Relaxed structures from a DFT study of these cases:
- a 2-atom W cluster on bare tetragonal W2N(001), of the β-Mo2N type
- a single W adatom on bare tetragonal W2N(001), of the β-Mo2N type
- a 3-atom W cluster on bare tetragonal W2N(001), of the β-Mo2N type
- a 4-atom W cluster on bare tetragonal W2N(001), of the β-Mo2N type
- a 5-atom W cluster on bare tetragonal W2N(001), of the β-Mo2N type
- a 6-atom W cluster on bare tetragonal W2N(001), of the β-Mo2N type

They can include metastable forms and reference structures, such as a clean host or a free molecule. Learned potentials proposed many of the starting structures, and made any amorphous part.

A slab (N32W68), relaxed in PBEsol with the first 48 atoms held:
100
Lattice="12.1025 0 0 0 12.1025 0 0 0 24.8" pbc="T T F"
W 3.026 0 2
W 9.077 0 2
W 0 3.026 2
W 6.051 3.026 2
W 3.026 6.051 2
W 9.077 6.051 2
W 0 9.077 2
W 6.051 9.077 2
N 4.538 1.513 2.143
N 10.59 1.513 2.143
N 1.513 4.538 2.143
N 7.564 4.538 2.143
N 4.538 7.564 2.143
N 10.59 7.564 2.143
N 1.513 10.59 2.143
N 7.564 10.59 2.143
W 0 0 2.286
W 6.051 0 2.286
W 3.026 3.026 2.286
W 9.077 3.026 2.286
W 0 6.051 2.286
W 6.051 6.051 2.286
W 3.026 9.077 2.286
W 9.077 9.077 2.286
W 1.513 1.513 3.96
W 7.564 1.513 3.96
W 4.538 4.538 3.96
W 10.59 4.538 3.96
W 1.513 7.564 3.96
W 7.564 7.564 3.96
W 4.538 10.59 3.96
W 10.59 10.59 3.96
N 3.026 0 4.103
N 9.077 0 4.103
N 0 3.026 4.103
N 6.051 3.026 4.103
N 3.026 6.051 4.103
N 9.077 6.051 4.103
N 0 9.077 4.103
N 6.051 9.077 4.103
W 4.538 1.513 4.246
W 10.59 1.513 4.246
W 1.513 4.538 4.246
W 7.564 4.538 4.246
W 4.538 7.564 4.246
W 10.59 7.564 4.246
W 1.513 10.59 4.246
W 7.564 10.59 4.246
W 9.04 3.063 5.871
W 0.064 12.039 6.012
N 1.52 1.507 6.071
N 7.567 1.519 6.091
N 4.538 4.54 6.055
N 10.583 4.535 6.091
W 0.003 6.06 6.124
W 6.015 6.088 6.091
N 1.52 7.56 6.06
N 7.562 7.565 6.055
W 3.045 9.057 6.127
N 4.542 10.582 6.06
N 10.595 10.583 6.071
W 6.043 12.099 6.124
W 3.021 3.012 6.153
W 9.091 9.081 6.153
W 3.039 0.008 6.324
W 6.011 2.976 6.322
W 0.104 3.129 6.289
W 3.045 6.061 6.331
W 9.127 6.092 6.322
W 6.042 9.059 6.331
W 12.095 9.064 6.324
W 8.973 11.999 6.289
W 10.617 1.486 7.894
N 9.031 3.072 7.87
W 4.535 1.498 8.001
W 7.52 4.583 8
W 4.547 7.556 7.987
W 10.604 7.567 8.001
W 1.53 10.572 7.951
W 1.493 1.615 8.135
W 1.456 4.485 8.075
W 4.58 4.523 8.051
W 7.58 7.523 8.051
W 1.532 7.597 8.058
W 4.506 10.572 8.058
W 7.618 10.647 8.075
W 10.488 10.611 8.135
N 0.094 12.009 8.088
W 7.571 1.393 8.186
W 10.71 4.533 8.186
N 3.083 3.042 8.336
N 0.037 6.115 8.313
N 6.018 6.085 8.326
N 3.055 9.048 8.349
N 9.062 9.02 8.335
N 5.988 12.066 8.312
W 9.459 0.47 9.88
W 11.63 2.641 9.881
W 9.013 3.089 9.898
W 10.208 1.89 11.728

A slab (N32W68), relaxed in PBEsol with the first 48 atoms held:
100
Lattice="12.1025 0 0 0 12.1025 0 0 0 24.8" pbc="T T F"
W 3.026 0 2
W 9.077 0 2
W 0 3.026 2
W 6.051 3.026 2
W 3.026 6.051 2
W 9.077 6.051 2
W 0 9.077 2
W 6.051 9.077 2
N 4.538 1.513 2.143
N 10.59 1.513 2.143
N 1.513 4.538 2.143
N 7.564 4.538 2.143
N 4.538 7.564 2.143
N 10.59 7.564 2.143
N 1.513 10.59 2.143
N 7.564 10.59 2.143
W 0 0 2.286
W 6.051 0 2.286
W 3.026 3.026 2.286
W 9.077 3.026 2.286
W 0 6.051 2.286
W 6.051 6.051 2.286
W 3.026 9.077 2.286
W 9.077 9.077 2.286
W 1.513 1.513 3.96
W 7.564 1.513 3.96
W 4.538 4.538 3.96
W 10.59 4.538 3.96
W 1.513 7.564 3.96
W 7.564 7.564 3.96
W 4.538 10.59 3.96
W 10.59 10.59 3.96
N 3.026 0 4.103
N 9.077 0 4.103
N 0 3.026 4.103
N 6.051 3.026 4.103
N 3.026 6.051 4.103
N 9.077 6.051 4.103
N 0 9.077 4.103
N 6.051 9.077 4.103
W 4.538 1.513 4.246
W 10.59 1.513 4.246
W 1.513 4.538 4.246
W 7.564 4.538 4.246
W 4.538 7.564 4.246
W 10.59 7.564 4.246
W 1.513 10.59 4.246
W 7.564 10.59 4.246
W 3.067 2.984 5.991
W 12.061 6.093 5.992
N 1.516 1.51 6.068
N 7.566 1.508 6.061
W 9.062 3.032 6.124
N 4.542 4.535 6.068
N 10.587 4.542 6.067
W 6.066 6.045 6.124
N 1.509 7.567 6.068
N 7.562 7.569 6.061
W 3.019 9.092 6.124
W 9.058 9.096 6.112
N 4.543 10.588 6.061
N 10.585 10.592 6.061
W 0.007 12.087 6.124
W 6.07 12.084 6.112
W 11.977 2.9 6.295
W 6.055 3.026 6.32
W 9.073 6.051 6.32
W 3.152 6.177 6.295
W 0.001 9.081 6.32
W 6.078 9.104 6.331
W 3.025 12.099 6.32
W 9.05 12.076 6.331
W 1.513 4.538 7.857
W 4.546 1.505 7.979
W 7.565 4.538 7.983
W 10.581 7.573 7.979
W 1.513 10.59 7.983
W 7.564 10.59 7.991
W 1.388 1.468 8.127
W 7.512 1.511 8.057
W 10.591 1.514 8.054
N 3.083 2.968 8.094
W 10.546 4.414 8.127
W 4.584 4.663 8.127
N 12.044 6.11 8.095
W 1.637 7.609 8.127
W 4.537 7.564 8.054
W 7.616 7.565 8.056
W 10.589 10.538 8.057
W 4.54 10.642 8.057
N 8.995 2.986 8.325
N 6.134 6.092 8.325
N 9.055 9.099 8.342
N 3.066 9.159 8.325
N 12.062 12.02 8.325
N 6.073 12.081 8.343
W 0.153 3.178 9.748
W 2.874 5.899 9.747
W 2.587 3.465 10.053
W 0.44 5.613 10.053

A slab (N32W68), relaxed in PBEsol with the first 48 atoms held:
100
Lattice="12.1025 0 0 0 12.1025 0 0 0 24.8" pbc="T T F"
W 3.026 0 2
W 9.077 0 2
W 0 3.026 2
W 6.051 3.026 2
W 3.026 6.051 2
W 9.077 6.051 2
W 0 9.077 2
W 6.051 9.077 2
N 4.538 1.513 2.143
N 10.59 1.513 2.143
N 1.513 4.538 2.143
N 7.564 4.538 2.143
N 4.538 7.564 2.143
N 10.59 7.564 2.143
N 1.513 10.59 2.143
N 7.564 10.59 2.143
W 0 0 2.286
W 6.051 0 2.286
W 3.026 3.026 2.286
W 9.077 3.026 2.286
W 0 6.051 2.286
W 6.051 6.051 2.286
W 3.026 9.077 2.286
W 9.077 9.077 2.286
W 1.513 1.513 3.96
W 7.564 1.513 3.96
W 4.538 4.538 3.96
W 10.59 4.538 3.96
W 1.513 7.564 3.96
W 7.564 7.564 3.96
W 4.538 10.59 3.96
W 10.59 10.59 3.96
N 3.026 0 4.103
N 9.077 0 4.103
N 0 3.026 4.103
N 6.051 3.026 4.103
N 3.026 6.051 4.103
N 9.077 6.051 4.103
N 0 9.077 4.103
N 6.051 9.077 4.103
W 4.538 1.513 4.246
W 10.59 1.513 4.246
W 1.513 4.538 4.246
W 7.564 4.538 4.246
W 4.538 7.564 4.246
W 10.59 7.564 4.246
W 1.513 10.59 4.246
W 7.564 10.59 4.246
W 6.034 6.064 5.912
N 7.575 1.503 6.049
W 9.142 2.958 6.024
N 4.53 10.59 6.045
N 1.504 1.508 6.055
W 2.989 2.987 6.093
N 4.546 4.55 6.136
N 10.598 4.541 6.059
W 0.006 6.081 6.118
N 1.509 7.569 6.053
N 7.57 7.582 6.079
W 2.949 9.118 6.081
W 9.082 9.082 6.139
N 10.595 10.592 6.052
W 0.003 12.087 6.1
W 6.091 12.094 6.125
W 5.97 2.925 6.308
W 12.076 3.014 6.31
W 9.191 6.166 6.253
W 0.003 9.105 6.324
W 6.156 9.173 6.292
W 2.99 12.066 6.301
W 9.081 12.09 6.32
W 3.008 6.047 6.369
N 6.136 6.264 7.902
W 1.415 1.448 8.047
W 10.598 1.514 7.959
W 7.668 4.532 7.986
W 4.53 7.655 8.002
W 1.504 10.611 7.978
W 4.553 10.59 8.034
W 7.566 10.591 8.003
W 10.609 10.613 8.046
W 4.584 1.463 8.082
W 7.495 1.545 8.094
N 9.16 2.95 8.144
W 1.441 4.57 8.07
W 10.524 4.644 8.104
W 1.58 7.545 8.107
W 10.558 7.526 8.05
W 4.256 4.209 8.186
W 7.772 7.561 8.182
N 2.844 2.825 8.289
N 12.084 6.091 8.28
N 2.972 9.192 8.258
N 9.144 9.179 8.349
N 6.078 12.042 8.321
N 12.066 12.071 8.363
W 3.286 6.079 9.549
W 6.136 3.324 9.612
W 5.938 5.879 9.817
W 8.476 5.769 9.912

A slab (N32W68), relaxed in PBEsol with the first 48 atoms held:
100
Lattice="12.1025 0 0 0 12.1025 0 0 0 24.8" pbc="T T F"
W 3.026 0 2
W 9.077 0 2
W 0 3.026 2
W 6.051 3.026 2
W 3.026 6.051 2
W 9.077 6.051 2
W 0 9.077 2
W 6.051 9.077 2
N 4.538 1.513 2.143
N 10.59 1.513 2.143
N 1.513 4.538 2.143
N 7.564 4.538 2.143
N 4.538 7.564 2.143
N 10.59 7.564 2.143
N 1.513 10.59 2.143
N 7.564 10.59 2.143
W 0 0 2.286
W 6.051 0 2.286
W 3.026 3.026 2.286
W 9.077 3.026 2.286
W 0 6.051 2.286
W 6.051 6.051 2.286
W 3.026 9.077 2.286
W 9.077 9.077 2.286
W 1.513 1.513 3.96
W 7.564 1.513 3.96
W 4.538 4.538 3.96
W 10.59 4.538 3.96
W 1.513 7.564 3.96
W 7.564 7.564 3.96
W 4.538 10.59 3.96
W 10.59 10.59 3.96
N 3.026 0 4.103
N 9.077 0 4.103
N 0 3.026 4.103
N 6.051 3.026 4.103
N 3.026 6.051 4.103
N 9.077 6.051 4.103
N 0 9.077 4.103
N 6.051 9.077 4.103
W 4.538 1.513 4.246
W 10.59 1.513 4.246
W 1.513 4.538 4.246
W 7.564 4.538 4.246
W 4.538 7.564 4.246
W 10.59 7.564 4.246
W 1.513 10.59 4.246
W 7.564 10.59 4.246
W 9.123 2.98 5.85
N 1.505 1.515 6.049
N 10.588 10.598 6.048
N 7.571 1.518 6.092
W 3.021 3.044 6.129
N 4.529 4.541 6.077
N 10.584 4.531 6.092
W 0.011 6.061 6.131
W 5.983 6.12 6.097
N 1.505 7.577 6.059
N 7.562 7.573 6.077
W 2.995 9.107 6.109
W 9.059 9.082 6.128
N 4.525 10.598 6.059
W 0.026 12.077 6.085
W 6.041 12.092 6.131
W 3.001 0.002 6.332
W 5.948 2.919 6.295
W 0.041 3.087 6.324
W 3.01 6.053 6.325
W 9.184 6.155 6.296
W 6.049 9.093 6.325
W 12.1 9.101 6.332
W 9.015 12.062 6.324
N 9.104 2.996 7.857
W 7.617 4.485 7.88
W 1.452 1.527 8.047
W 10.611 1.492 7.987
W 1.539 4.544 7.998
W 4.476 7.627 7.957
W 1.498 10.605 7.981
W 7.559 10.564 7.997
W 10.576 10.651 8.047
W 4.572 1.603 8.073
W 4.627 4.512 8.133
W 7.589 7.475 8.132
W 10.499 7.532 8.074
W 1.521 7.587 8.056
W 4.515 10.581 8.056
W 7.412 1.467 8.18
W 10.635 4.69 8.181
N 5.894 6.208 8.225
N 2.98 3.031 8.295
N 0.071 6.104 8.329
N 2.968 9.135 8.347
N 9.072 9.123 8.292
N 5.997 12.031 8.331
N 0.015 12.087 8.323
W 9.119 2.986 9.91
W 6.534 3.404 9.87
W 8.706 5.578 9.865
W 7.937 4.179 11.73

A slab (N32W68, net moment 1.2 μB), relaxed in PBEsol with the first 48 atoms held:
100
Lattice="12.1025 0 0 0 12.1025 0 0 0 24.8" pbc="T T F"
W 3.026 0 2
W 9.077 0 2
W 0 3.026 2
W 6.051 3.026 2
W 3.026 6.051 2
W 9.077 6.051 2
W 0 9.077 2
W 6.051 9.077 2
N 4.538 1.513 2.143
N 10.59 1.513 2.143
N 1.513 4.538 2.143
N 7.564 4.538 2.143
N 4.538 7.564 2.143
N 10.59 7.564 2.143
N 1.513 10.59 2.143
N 7.564 10.59 2.143
W 0 0 2.286
W 6.051 0 2.286
W 3.026 3.026 2.286
W 9.077 3.026 2.286
W 0 6.051 2.286
W 6.051 6.051 2.286
W 3.026 9.077 2.286
W 9.077 9.077 2.286
W 1.513 1.513 3.96
W 7.564 1.513 3.96
W 4.538 4.538 3.96
W 10.59 4.538 3.96
W 1.513 7.564 3.96
W 7.564 7.564 3.96
W 4.538 10.59 3.96
W 10.59 10.59 3.96
N 3.026 0 4.103
N 9.077 0 4.103
N 0 3.026 4.103
N 6.051 3.026 4.103
N 3.026 6.051 4.103
N 9.077 6.051 4.103
N 0 9.077 4.103
N 6.051 9.077 4.103
W 4.538 1.513 4.246
W 10.59 1.513 4.246
W 1.513 4.538 4.246
W 7.564 4.538 4.246
W 4.538 7.564 4.246
W 10.59 7.564 4.246
W 1.513 10.59 4.246
W 7.564 10.59 4.246
N 1.52 1.48 6.044
N 7.574 1.508 6.044
N 10.581 4.563 6.047
N 7.55 7.567 6.046
N 4.556 10.585 6.046
W 3.125 2.958 6.116
W 9.038 3.074 6.061
N 4.554 4.523 6.069
W 6.055 6.056 6.111
W 12.009 6.121 6.145
N 1.517 7.572 6.066
W 3.048 9.078 6.08
W 9.05 9.086 6.09
N 10.574 10.578 6.069
W 6.059 12.081 6.095
W 0.014 12.064 6.205
W 3.014 0.002 6.309
W 6.079 3.022 6.316
W 12.072 2.953 6.27
W 9.039 6.018 6.306
W 3.116 6.142 6.284
W 0.001 9.075 6.303
W 6.057 9.088 6.341
W 9.035 12.029 6.317
W 1.537 4.561 7.799
W 7.562 1.454 8.035
W 10.512 1.504 8.003
W 7.573 4.552 7.961
W 7.615 7.542 8.039
W 10.695 7.516 8.049
W 4.525 7.569 7.971
W 1.467 10.534 8.03
W 7.563 10.589 7.98
W 4.504 10.673 8.039
W 1.518 1.59 8.127
W 4.581 1.642 8.103
W 10.561 4.403 8.112
W 4.613 4.586 8.112
W 1.517 7.592 8.112
W 10.572 10.481 8.12
N 8.948 3.014 8.284
N 6.083 6.096 8.33
N 9.049 9.048 8.311
N 3.065 9.095 8.287
N 6.037 12.092 8.328
N 4.456 3.045 9.442
N 0.008 7.387 9.413
N 12.095 10.561 9.394
W 12.023 0.365 9.668
W 2.532 3.342 9.717
W 0.231 5.451 9.69
W 12.088 2.935 9.943

A slab (N32W68, net moment 1.8 μB), relaxed in r2SCAN+rVV10 with the first 48 atoms held:
100
Lattice="12.1025 0 0 0 12.1025 0 0 0 24.8" pbc="T T F"
W 3.026 0 2
W 9.077 0 2
W 0 3.026 2
W 6.051 3.026 2
W 3.026 6.051 2
W 9.077 6.051 2
W 0 9.077 2
W 6.051 9.077 2
N 4.538 1.513 2.143
N 10.59 1.513 2.143
N 1.513 4.538 2.143
N 7.564 4.538 2.143
N 4.538 7.564 2.143
N 10.59 7.564 2.143
N 1.513 10.59 2.143
N 7.564 10.59 2.143
W 0 0 2.286
W 6.051 0 2.286
W 3.026 3.026 2.286
W 9.077 3.026 2.286
W 0 6.051 2.286
W 6.051 6.051 2.286
W 3.026 9.077 2.286
W 9.077 9.077 2.286
W 1.513 1.513 3.96
W 7.564 1.513 3.96
W 4.538 4.538 3.96
W 10.59 4.538 3.96
W 1.513 7.564 3.96
W 7.564 7.564 3.96
W 4.538 10.59 3.96
W 10.59 10.59 3.96
N 3.026 0 4.103
N 9.077 0 4.103
N 0 3.026 4.103
N 6.051 3.026 4.103
N 3.026 6.051 4.103
N 9.077 6.051 4.103
N 0 9.077 4.103
N 6.051 9.077 4.103
W 4.538 1.513 4.246
W 10.59 1.513 4.246
W 1.513 4.538 4.246
W 7.564 4.538 4.246
W 4.538 7.564 4.246
W 10.59 7.564 4.246
W 1.513 10.59 4.246
W 7.564 10.59 4.246
W 6.032 6.071 5.902
W 9.133 2.966 5.964
W 2.949 9.125 6.045
N 4.532 10.59 6.049
W 6.086 -0.001 6.142
N 1.514 1.509 6.06
N 7.58 1.513 6.06
W 2.998 2.991 6.09
N 10.595 4.526 6.069
W 0.009 6.076 6.136
N 1.506 7.574 6.06
N 7.568 7.58 6.086
W 9.079 9.083 6.133
N 10.592 10.595 6.054
W 0.006 12.082 6.102
N 4.564 4.553 6.153
W 5.954 2.898 6.347
W 12.072 3.003 6.321
W 9.205 6.17 6.269
W 0.006 9.111 6.338
W 6.164 9.183 6.308
W 2.975 12.053 6.318
W 9.072 12.079 6.342
W 3.003 6.045 6.369
N 6.15 6.26 7.906
W 10.577 1.524 7.95
W 7.691 4.528 8.007
W 4.51 7.619 8.017
W 1.516 10.597 7.982
W 4.572 10.584 8.045
W 7.569 10.574 8.012
W 1.395 1.444 8.057
W 4.552 1.471 8.101
W 7.447 1.498 8.125
N 9.151 2.955 8.069
W 1.434 4.553 8.069
W 10.558 4.686 8.127
W 1.573 7.5 8.122
W 10.553 7.535 8.063
W 10.619 10.611 8.055
W 4.224 4.23 8.207
W 7.792 7.532 8.208
N 2.968 9.178 8.223
N 2.829 2.821 8.309
N 12.096 6.103 8.339
N 9.142 9.181 8.369
N 6.06 12.025 8.372
N 12.06 12.065 8.388
W 6.129 3.319 9.609
W 3.316 6.11 9.63
W 5.945 5.872 9.836
W 8.51 5.741 9.936

A slab (N32W68, net moment 1.4 μB), relaxed in RPBE with the first 48 atoms held:
100
Lattice="12.1025 0 0 0 12.1025 0 0 0 24.8" pbc="T T F"
W 3.026 0 2
W 9.077 0 2
W 0 3.026 2
W 6.051 3.026 2
W 3.026 6.051 2
W 9.077 6.051 2
W 0 9.077 2
W 6.051 9.077 2
N 4.538 1.513 2.143
N 10.59 1.513 2.143
N 1.513 4.538 2.143
N 7.564 4.538 2.143
N 4.538 7.564 2.143
N 10.59 7.564 2.143
N 1.513 10.59 2.143
N 7.564 10.59 2.143
W 0 0 2.286
W 6.051 0 2.286
W 3.026 3.026 2.286
W 9.077 3.026 2.286
W 0 6.051 2.286
W 6.051 6.051 2.286
W 3.026 9.077 2.286
W 9.077 9.077 2.286
W 1.513 1.513 3.96
W 7.564 1.513 3.96
W 4.538 4.538 3.96
W 10.59 4.538 3.96
W 1.513 7.564 3.96
W 7.564 7.564 3.96
W 4.538 10.59 3.96
W 10.59 10.59 3.96
N 3.026 0 4.103
N 9.077 0 4.103
N 0 3.026 4.103
N 6.051 3.026 4.103
N 3.026 6.051 4.103
N 9.077 6.051 4.103
N 0 9.077 4.103
N 6.051 9.077 4.103
W 4.538 1.513 4.246
W 10.59 1.513 4.246
W 1.513 4.538 4.246
W 7.564 4.538 4.246
W 4.538 7.564 4.246
W 10.59 7.564 4.246
W 1.513 10.59 4.246
W 7.564 10.59 4.246
W 6.035 6.061 5.971
N 1.508 1.507 6.113
N 7.575 1.508 6.109
W 9.132 2.972 6.086
N 10.6 4.539 6.115
N 1.508 7.572 6.114
W 2.963 9.112 6.144
N 4.536 10.587 6.104
N 10.591 10.588 6.11
W 3.004 3.003 6.171
N 4.553 4.538 6.187
W 0.008 6.071 6.207
N 7.559 7.568 6.151
W 9.076 9.082 6.211
W 0.003 12.094 6.169
W 6.082 12.101 6.211
W 9.182 6.159 6.336
W 5.961 2.912 6.393
W 12.082 3.007 6.388
W 2.994 6.034 6.398
W 0.009 9.102 6.407
W 6.146 9.162 6.379
W 2.998 12.068 6.386
W 9.082 12.089 6.403
N 6.132 6.201 8.033
W 1.439 1.464 8.148
W 10.609 1.516 8.062
W 4.498 7.572 8.149
W 1.508 10.603 8.083
W 4.562 10.582 8.134
W 7.566 10.584 8.113
W 10.625 10.618 8.146
W 4.575 1.509 8.199
W 7.474 1.541 8.209
N 9.164 2.943 8.246
W 7.663 4.53 8.165
W 1.473 4.576 8.167
W 10.547 4.652 8.209
W 1.598 7.512 8.218
W 10.559 7.534 8.157
W 4.288 4.334 8.32
W 7.778 7.538 8.325
N 2.88 2.883 8.412
N 12.097 6.093 8.446
N 2.981 9.179 8.381
N 9.145 9.185 8.488
N 6.063 12.041 8.481
N 12.089 12.082 8.528
W 6.127 3.327 9.825
W 3.342 6.124 9.886
W 5.979 5.894 10.035
W 8.559 5.785 10.088

A slab (N32W68, net moment 1 μB), relaxed in r2SCAN+rVV10 with the first 48 atoms held:
100
Lattice="12.1025 0 0 0 12.1025 0 0 0 24.8" pbc="T T F"
W 3.026 0 2
W 9.077 0 2
W 0 3.026 2
W 6.051 3.026 2
W 3.026 6.051 2
W 9.077 6.051 2
W 0 9.077 2
W 6.051 9.077 2
N 4.538 1.513 2.143
N 10.59 1.513 2.143
N 1.513 4.538 2.143
N 7.564 4.538 2.143
N 4.538 7.564 2.143
N 10.59 7.564 2.143
N 1.513 10.59 2.143
N 7.564 10.59 2.143
W 0 0 2.286
W 6.051 0 2.286
W 3.026 3.026 2.286
W 9.077 3.026 2.286
W 0 6.051 2.286
W 6.051 6.051 2.286
W 3.026 9.077 2.286
W 9.077 9.077 2.286
W 1.513 1.513 3.96
W 7.564 1.513 3.96
W 4.538 4.538 3.96
W 10.59 4.538 3.96
W 1.513 7.564 3.96
W 7.564 7.564 3.96
W 4.538 10.59 3.96
W 10.59 10.59 3.96
N 3.026 0 4.103
N 9.077 0 4.103
N 0 3.026 4.103
N 6.051 3.026 4.103
N 3.026 6.051 4.103
N 9.077 6.051 4.103
N 0 9.077 4.103
N 6.051 9.077 4.103
W 4.538 1.513 4.246
W 10.59 1.513 4.246
W 1.513 4.538 4.246
W 7.564 4.538 4.246
W 4.538 7.564 4.246
W 10.59 7.564 4.246
W 1.513 10.59 4.246
W 7.564 10.59 4.246
W 9.109 2.997 5.884
W 5.999 6.109 5.927
N 1.524 1.507 6.063
N 7.577 1.517 6.095
N 10.591 4.531 6.093
N 4.544 4.556 6.091
W 0.008 6.047 6.095
N 1.511 7.567 6.062
N 7.552 7.566 6.085
W 3.005 9.089 6.134
N 4.535 10.592 6.067
N 10.598 10.585 6.061
W 0.046 12.058 6.068
W 6.058 12.095 6.116
W 3.035 3.032 6.17
W 9.066 9.072 6.159
W 5.93 2.918 6.319
W 0.048 3.067 6.34
W 3 6.023 6.341
W 9.185 6.171 6.321
W 6.074 9.105 6.343
W 9.026 12.049 6.342
W 0.022 9.094 6.35
W 3.006 12.078 6.35
N 9.164 2.915 7.882
W 7.476 4.631 7.908
W 4.55 7.553 7.933
W 10.665 1.431 8.033
W 1.502 4.564 8.006
N 5.975 6.117 7.997
W 1.508 10.591 7.991
W 7.543 10.6 8.011
W 1.47 1.536 8.066
W 4.61 1.54 8.082
W 10.56 7.481 8.091
W 1.57 7.581 8.069
W 4.519 10.537 8.071
W 10.559 10.62 8.064
W 7.44 1.531 8.195
W 4.481 4.374 8.169
W 10.539 4.621 8.209
W 7.705 7.604 8.164
N 0.056 6.065 8.297
N 0.055 12.036 8.33
N 6.015 12.031 8.335
N 2.938 2.973 8.398
N 3.013 9.087 8.377
N 9.11 9.152 8.381
W 9.164 2.949 9.891
W 6.579 3.473 9.925
W 8.717 5.607 9.893
W 8.001 4.219 11.758

A slab (N32W68), relaxed in RPBE with the first 48 atoms held:
100
Lattice="12.1025 0 0 0 12.1025 0 0 0 24.8" pbc="T T F"
W 3.026 0 2
W 9.077 0 2
W 0 3.026 2
W 6.051 3.026 2
W 3.026 6.051 2
W 9.077 6.051 2
W 0 9.077 2
W 6.051 9.077 2
N 4.538 1.513 2.143
N 10.59 1.513 2.143
N 1.513 4.538 2.143
N 7.564 4.538 2.143
N 4.538 7.564 2.143
N 10.59 7.564 2.143
N 1.513 10.59 2.143
N 7.564 10.59 2.143
W 0 0 2.286
W 6.051 0 2.286
W 3.026 3.026 2.286
W 9.077 3.026 2.286
W 0 6.051 2.286
W 6.051 6.051 2.286
W 3.026 9.077 2.286
W 9.077 9.077 2.286
W 1.513 1.513 3.96
W 7.564 1.513 3.96
W 4.538 4.538 3.96
W 10.59 4.538 3.96
W 1.513 7.564 3.96
W 7.564 7.564 3.96
W 4.538 10.59 3.96
W 10.59 10.59 3.96
N 3.026 0 4.103
N 9.077 0 4.103
N 0 3.026 4.103
N 6.051 3.026 4.103
N 3.026 6.051 4.103
N 9.077 6.051 4.103
N 0 9.077 4.103
N 6.051 9.077 4.103
W 4.538 1.513 4.246
W 10.59 1.513 4.246
W 1.513 4.538 4.246
W 7.564 4.538 4.246
W 4.538 7.564 4.246
W 10.59 7.564 4.246
W 1.513 10.59 4.246
W 7.564 10.59 4.246
W 9.114 2.989 5.943
N 1.514 1.518 6.117
N 4.533 4.548 6.134
W 5.998 6.105 6.094
N 1.509 7.568 6.126
N 7.554 7.569 6.135
N 4.533 10.595 6.126
N 10.584 10.589 6.117
W 0.023 12.08 6.145
N 7.574 1.521 6.152
W 3.034 3.049 6.239
N 10.582 4.529 6.152
W 0.007 6.05 6.214
W 3.012 9.09 6.194
W 9.053 9.069 6.238
W 6.054 12.095 6.214
W 5.955 2.93 6.376
W 0.029 3.068 6.413
W 3.01 6.046 6.416
W 9.172 6.147 6.377
W 0.011 9.101 6.413
W 6.056 9.093 6.415
W 3.001 12.09 6.415
W 9.036 12.074 6.413
N 9.104 2.998 7.992
W 10.618 1.484 8.117
W 7.555 4.547 8.066
W 1.524 4.552 8.113
W 4.514 7.585 8.064
W 1.499 10.603 8.093
W 7.551 10.579 8.112
W 1.471 1.524 8.154
W 4.581 1.563 8.176
N 5.952 6.151 8.21
W 10.538 7.522 8.178
W 1.537 7.59 8.164
W 4.516 10.561 8.164
W 10.581 10.631 8.154
W 7.413 1.498 8.293
W 4.561 4.43 8.254
W 10.605 4.688 8.294
W 7.672 7.543 8.255
N 2.962 3.004 8.496
N 0.076 6.102 8.483
N 2.987 9.115 8.511
N 9.099 9.143 8.494
N 6 12.027 8.484
N 0.025 12.079 8.486
W 9.124 2.981 10.08
W 6.535 3.416 10.1
W 8.693 5.575 10.097
W 7.975 4.139 11.992

A slab (N32W69, net moment 0.1 μB), relaxed in PBEsol with the first 48 atoms held:
101
Lattice="12.1025 0 0 0 12.1025 0 0 0 24.8" pbc="T T F"
W 3.026 0 2
W 9.077 0 2
W 0 3.026 2
W 6.051 3.026 2
W 3.026 6.051 2
W 9.077 6.051 2
W 0 9.077 2
W 6.051 9.077 2
N 4.538 1.513 2.143
N 10.59 1.513 2.143
N 1.513 4.538 2.143
N 7.564 4.538 2.143
N 4.538 7.564 2.143
N 10.59 7.564 2.143
N 1.513 10.59 2.143
N 7.564 10.59 2.143
W 0 0 2.286
W 6.051 0 2.286
W 3.026 3.026 2.286
W 9.077 3.026 2.286
W 0 6.051 2.286
W 6.051 6.051 2.286
W 3.026 9.077 2.286
W 9.077 9.077 2.286
W 1.513 1.513 3.96
W 7.564 1.513 3.96
W 4.538 4.538 3.96
W 10.59 4.538 3.96
W 1.513 7.564 3.96
W 7.564 7.564 3.96
W 4.538 10.59 3.96
W 10.59 10.59 3.96
N 3.026 0 4.103
N 9.077 0 4.103
N 0 3.026 4.103
N 6.051 3.026 4.103
N 3.026 6.051 4.103
N 9.077 6.051 4.103
N 0 9.077 4.103
N 6.051 9.077 4.103
W 4.538 1.513 4.246
W 10.59 1.513 4.246
W 1.513 4.538 4.246
W 7.564 4.538 4.246
W 4.538 7.564 4.246
W 10.59 7.564 4.246
W 1.513 10.59 4.246
W 7.564 10.59 4.246
W 2.985 3.056 5.902
W 6.098 12.052 5.915
N 1.507 7.561 6.044
N 1.535 1.496 6.103
N 7.572 1.518 6.079
W 9.1 3.055 6.105
N 4.549 4.55 6.088
N 10.59 4.551 6.063
W 6.064 6.074 6.14
W 12.036 6.092 6.08
N 7.575 7.569 6.052
W 3.025 9.053 6.1
W 9.087 9.062 6.095
N 4.564 10.59 6.083
N 10.583 10.583 6.052
W 12.074 12.067 6.087
W 6.195 3.171 6.243
W 9.072 0.028 6.312
W 12.082 2.993 6.302
W 3.129 6.12 6.288
W 9.112 6.096 6.331
W 12.052 9.021 6.309
W 6.045 9.073 6.324
W 2.94 11.961 6.346
N 6.148 0.047 7.941
W 4.626 1.622 7.899
N 3.167 3.197 7.92
W 1.513 4.524 8.037
W 1.54 7.509 8.036
W 4.545 7.529 7.998
W 7.589 7.615 8.049
W 10.588 7.572 7.991
W 7.564 10.601 8.009
W 10.484 10.56 8.044
W 10.553 1.558 8.054
W 7.544 4.508 8.069
W 10.715 4.496 8.112
W 4.422 10.459 8.148
W 1.523 10.555 8.075
W 1.224 1.301 8.171
W 7.529 1.702 8.156
W 4.755 4.547 8.175
N 9.126 3.098 8.284
N 12.078 6.128 8.261
N 3.002 8.966 8.325
N 11.953 11.946 8.274
N 6.137 6.161 8.362
N 9.066 9.055 8.357
W 3.147 0.228 9.6
W 0.399 3.071 9.717
W 5.71 2.626 9.893
W 3.021 2.763 9.856
W 5.671 12.1 9.866
